Relaxed surfaces of TaAs2 (C2/m)

Miller indices refer to the conventional cell with roughly a = 9.3 Å, b = 3.4 Å, c = 7.8 Å, beta = 119.7°. A slab's termination, or an adsorbate's site, needn't be the most stable one. Unless it was free, the lattice is the bulk crystal's, which may come from another functional.

A (20-1) slab (12 As and 6 Ta atoms), relaxed in r2SCAN+rVV10:
18
Lattice="3.4025 0 0 1.7013 6.7986 0 0 0 26.9175" pbc="T T F"
As 3.403 1.067 7.439
As 1.701 4.072 7.616
Ta 3.403 5.984 8.31
Ta 1.701 1.945 9.371
As 3.403 3.908 9.904
As 3.403 0.006 10.211
As 1.701 1.676 12.077
As 3.403 4.584 12.313
Ta 1.701 6.524 12.92
Ta 3.403 2.51 13.998
As 1.701 4.45 14.604
As 1.701 0.56 14.84
As 3.403 2.229 16.707
As 1.701 5.126 17.013
Ta 1.701 0.29 17.547
Ta 1.701 3.05 18.607
As 3.403 4.962 19.302
As 3.403 1.168 19.479

A (10-1) slab (16 As and 8 Ta atoms), relaxed in r2SCAN+rVV10:
24
Lattice="3.4025 0 0 0 8.6975 0 0 0 28.6919" pbc="T T F"
As 0 2.618 7.51
As 0 6.245 8.001
Ta 1.701 4.393 8.699
Ta 1.701 1.467 9.232
As 0 8.116 9.575
As 0 3.183 10.422
As 1.701 5.604 11.087
As 1.701 0.643 11.733
Ta 0 7.377 12.214
Ta 0 4.419 12.832
As 1.701 2.444 13.34
As 1.701 6.176 13.984
As 0 8.556 14.708
As 0 3.591 15.352
Ta 1.701 1.615 15.86
Ta 1.701 7.355 16.478
As 0 5.391 16.959
As 0 0.43 17.605
As 1.701 2.851 18.27
As 1.701 6.616 19.117
Ta 0 4.568 19.46
Ta 0 1.641 19.993
As 1.701 8.487 20.691
As 1.701 3.416 21.182

A (111) slab (20 As and 10 Ta atoms), relaxed in r2SCAN+rVV10:
30
Lattice="4.9721 0 0 2.4616 8.122 0 0 0 26.4177" pbc="T T F"
As 3.087 6.63 7.2
Ta 4.5 0.81 7.804
As 4.429 3.451 7.81
As 2.066 1.78 7.894
As 5.5 6.711 8.148
Ta 1.981 4.492 8.327
As 4.7 0.34 10.216
Ta 3.286 2.642 10.206
As 3.261 5.329 10.483
As 5.787 3.636 10.56
Ta 5.766 6.329 10.912
As 1.969 0.478 11.04
As 3.511 2.085 12.771
Ta 2.14 4.389 12.787
As 4.651 5.391 13.219
As 7.087 7.056 13.198
As 0.794 2.241 13.647
Ta 4.627 8.059 13.631
As 2.336 3.848 15.378
Ta 5.973 6.119 15.506
As 3.49 0.689 15.858
As 3.506 7.119 15.935
Ta 1.02 1.683 16.211
As 4.577 3.985 16.202
Ta 4.786 7.955 18.09
As 6.238 5.737 18.269
As 2.239 2.546 18.524
As 4.848 0.875 18.608
Ta 4.778 3.516 18.614
As 3.679 5.817 19.217

A (40-1) slab (20 As and 10 Ta atoms), relaxed in r2SCAN+rVV10:
30
Lattice="3.4025 0 0 1.7013 13.8389 0 0 0 26.1525" pbc="T T F"
As 3.402 3.524 7.257
As 3.402 7.189 8.409
As 3.403 13.078 8.412
Ta 3.402 1.174 8.535
Ta 1.701 5.137 8.653
As 1.701 2.765 9.665
As 1.701 10.031 9.721
Ta 1.701 7.424 10.543
As 3.403 5.328 10.723
Ta 3.402 11.705 10.94
As 1.701 13.793 10.861
As 3.403 9.163 11.657
As 1.701 2.599 12.055
Ta 1.701 0.089 12.94
As 1.701 6.384 13.09
As 1.701 11.804 13.062
Ta 3.402 4.26 13.213
As 3.403 1.75 14.098
As 3.402 9.025 14.496
Ta 3.403 6.483 15.213
As 1.701 4.395 15.292
As 3.402 12.86 15.43
Ta 1.701 10.764 15.61
As 1.701 8.157 16.431
As 3.403 1.584 16.488
Ta 1.701 13.051 17.499
Ta 1.701 3.175 17.617
As 3.402 5.11 17.741
As 3.403 10.999 17.744
As 1.701 0.825 18.895
